Relaxed crystal structures

KAgTeS3 (P21/c), relaxed in r2SCAN+rVV10:
{"group": "P2_1/c", "cell": {"a": 7.304, "b": 10.579, "c": 8.4, "beta": 106.43}, "sites": [["K", "4e", 0.0104, 0.2424, 0.3794], ["Ag", "4e", 0.4233, 0.7474, 0.983], ["Te", "4e", 0.4074, 0.0094, 0.2253], ["S", "4e", 0.2142, 0.5503, 0.8985], ["S", "4e", 0.2236, 0.5513, 0.4567], ["S", "4e", 0.3519, 0.2329, 0.2125]]}

CsAgTeS3 (P21/c), relaxed in r2SCAN+rVV10:
{"group": "P2_1/c", "cell": {"a": 7.828, "b": 10.798, "c": 8.568, "beta": 106.07}, "sites": [["Cs", "4e", 0.0099, 0.2328, 0.3823], ["Ag", "4e", 0.425, 0.7535, 0.9789], ["Te", "4e", 0.4201, 0.0074, 0.2289], ["S", "4e", 0.2433, 0.5532, 0.9012], ["S", "4e", 0.2432, 0.5463, 0.4661], ["S", "4e", 0.3771, 0.2268, 0.2221]]}

BaAgAsS3 (P21/c), relaxed in r2SCAN+rVV10:
{"group": "P2_1/c", "cell": {"a": 7.203, "b": 10.007, "c": 8.514, "beta": 106.91}, "sites": [["Ba", "4e", -0.0013, 0.2316, 0.3786], ["Ag", "4e", 0.4499, 0.7518, 0.9864], ["As", "4e", 0.3941, 0.0114, 0.2214], ["S", "4e", 0.2101, 0.5559, 0.8895], ["S", "4e", 0.2195, 0.5496, 0.4645], ["S", "4e", 0.3361, 0.2362, 0.2116]]}

BaYAgS3 (Cmcm), relaxed in r2SCAN+rVV10:
{"group": "Cmcm", "cell": {"a": 4.111, "b": 13.624, "c": 10.289}, "sites": [["Ba", "4c", 0, 0.7465, 0.25], ["Y", "4a", 0, 0, 0], ["Ag", "4c", 0, 0.4677, 0.25], ["S", "8f", 0, 0.3653, 0.0493], ["S", "4c", 0, 0.0761, 0.25]]}

NaAgSiS3 (Cc), relaxed in r2SCAN+rVV10:
{"group": "Cc", "cell": {"a": 12.23, "b": 7.293, "c": 6.003, "beta": 88.73}, "sites": [["Na", "4a", 0.167, 0.3427, 0.99], ["Ag", "4a", 0.8427, 0.3544, 0.0428], ["Si", "4a", 0.0072, 0.1569, 0.533], ["S", "4a", 0.1563, 0.2817, 0.4579], ["S", "4a", 0.869, 0.3097, 0.4602], ["S", "4a", 0.9915, 0.1192, 0.8983]]}

LiAgSiS3 (Cc), relaxed in r2SCAN+rVV10:
{"group": "Cc", "cell": {"a": 11.583, "b": 6.803, "c": 6.114, "beta": 90.19}, "sites": [["Li", "4a", 0.167, 0.3506, 0.01], ["Ag", "4a", 0.8439, 0.3486, -0.0014], ["Si", "4a", 0.0072, 0.1594, 0.4873], ["S", "4a", 0.1531, 0.3156, 0.3955], ["S", "4a", 0.8499, 0.2891, 0.4106], ["S", "4a", 0.0149, 0.1378, 0.8519]]}

AgMgAlS3 (Cc), relaxed in r2SCAN+rVV10:
{"group": "Cc", "cell": {"a": 11.828, "b": 6.866, "c": 6.387, "beta": 90.31}, "sites": [["Mg", "4a", 0.169, 0.334, 0.005], ["Ag", "4a", 0.842, 0.3316, 0.0018], ["Al", "4a", 0.0022, 0.1643, 0.492], ["S", "4a", 0.1548, 0.3301, 0.3852], ["S", "4a", 0.8444, 0.311, 0.3985], ["S", "4a", 0.0119, 0.141, 0.8516]]}

LiAgSiS3 (C2221), relaxed in r2SCAN+rVV10:
{"group": "C222_1", "cell": {"a": 15.706, "b": 5.753, "c": 5.357}, "sites": [["Li", "4a", 0.4192, 0, 0], ["Ag", "4a", 0.7631, 0, 0], ["Si", "4a", 0.0804, 0, 0], ["S", "4b", 0, 0.2088, 0.25], ["S", "8c", 0.1493, 0.7583, 0.2062]]}

LiAgSiS3 (P21), no spin, relaxed in r2SCAN+rVV10:
{"group": "P2_1", "cell": {"a": 7.737, "b": 6.226, "c": 10.207, "beta": 99.56}, "sites": [["Si", "2a", 0.8662, 0, 0.9505], ["Li", "2a", 0.3695, 0.0145, 0.9441], ["Li", "2a", 0.8042, 0.5257, 0.7285], ["Si", "2a", 0.2842, 0.5388, 0.7187], ["Ag", "2a", 0.9958, 0.5272, 0.3743], ["Ag", "2a", 0.521, 0.519, 0.4338], ["S", "2a", 0.8852, 0.3595, 0.9553], ["S", "2a", 0.3312, 0.4161, 0.9312], ["S", "2a", 0.7773, 0.9054, 0.7604], ["S", "2a", 0.2989, 0.8729, 0.7297], ["S", "2a", 0.957, 0.929, 0.3801], ["S", "2a", 0.4923, 0.8994, 0.3406]]}

NaAgSiS3 (C2221), relaxed in r2SCAN+rVV10:
{"group": "C222_1", "cell": {"a": 13.755, "b": 6.526, "c": 5.819}, "sites": [["Na", "4a", 0.3864, 0, 0], ["Ag", "4a", 0.7609, 0, 0], ["Si", "4a", 0.081, 0, 0], ["S", "4b", 0, 0.1853, 0.25], ["S", "8c", 0.1611, 0.7867, 0.1859]]}

NaAgSiS3 (P21), no spin, relaxed in r2SCAN+rVV10:
{"group": "P2_1", "cell": {"a": 7.698, "b": 5.803, "c": 6.455, "beta": 117.21}, "sites": [["Na", "2a", 0.7809, 0, 0.4137], ["Ag", "2a", 0.5291, 0.0629, 0.7982], ["Si", "2a", 0.1643, 0.0389, 0.073], ["S", "2a", -0.0124, 0.2937, 0.809], ["S", "2a", 0.3622, 0.2154, 0.3654], ["S", "2a", 0.2821, 0.8516, 0.8909]]}

AgMgAlS3 (C2221), relaxed in r2SCAN+rVV10:
{"group": "C222_1", "cell": {"a": 16.717, "b": 5.623, "c": 5.524}, "sites": [["Mg", "4a", 0.4145, 0, 0], ["Ag", "4a", 0.7585, 0, 0], ["Al", "4a", 0.0825, 0, 0], ["S", "4b", 0, 0.2258, 0.25], ["S", "8c", 0.1544, 0.7551, 0.2224]]}

LiAgSiS3 (P21/c), relaxed in r2SCAN+rVV10:
{"group": "P2_1/c", "cell": {"a": 6.688, "b": 6.5, "c": 13.255, "beta": 119.84}, "sites": [["Li", "4e", 0.6817, 0.1534, 0.6002], ["Ag", "4e", 0.3287, 0.1445, 0.7671], ["Si", "4e", 0.0014, 0.1595, 0.9185], ["S", "4e", -0.0089, 0.1776, 0.0808], ["S", "4e", 0.3012, 0.2874, 0.9353], ["S", "4e", 0.6993, 0.2648, 0.7752]]}

LiAgSiS3 (P21/c), relaxed in r2SCAN+rVV10:
{"group": "P2_1/n", "cell": {"a": 12.074, "b": 6.964, "c": 7.068, "beta": 123.56}, "sites": [["Li", "4e", 0.3392, 0.0723, 0.2483], ["Ag", "4e", 0.6211, 0.1151, 0.1411], ["Si", "4e", 0.9474, 0.0884, 0.1233], ["S", "4e", 0.1333, 0.9373, 0.2418], ["S", "4e", -0.0272, 0.3822, 0.1942], ["S", "4e", 0.8238, 0.9437, 0.1926]]}
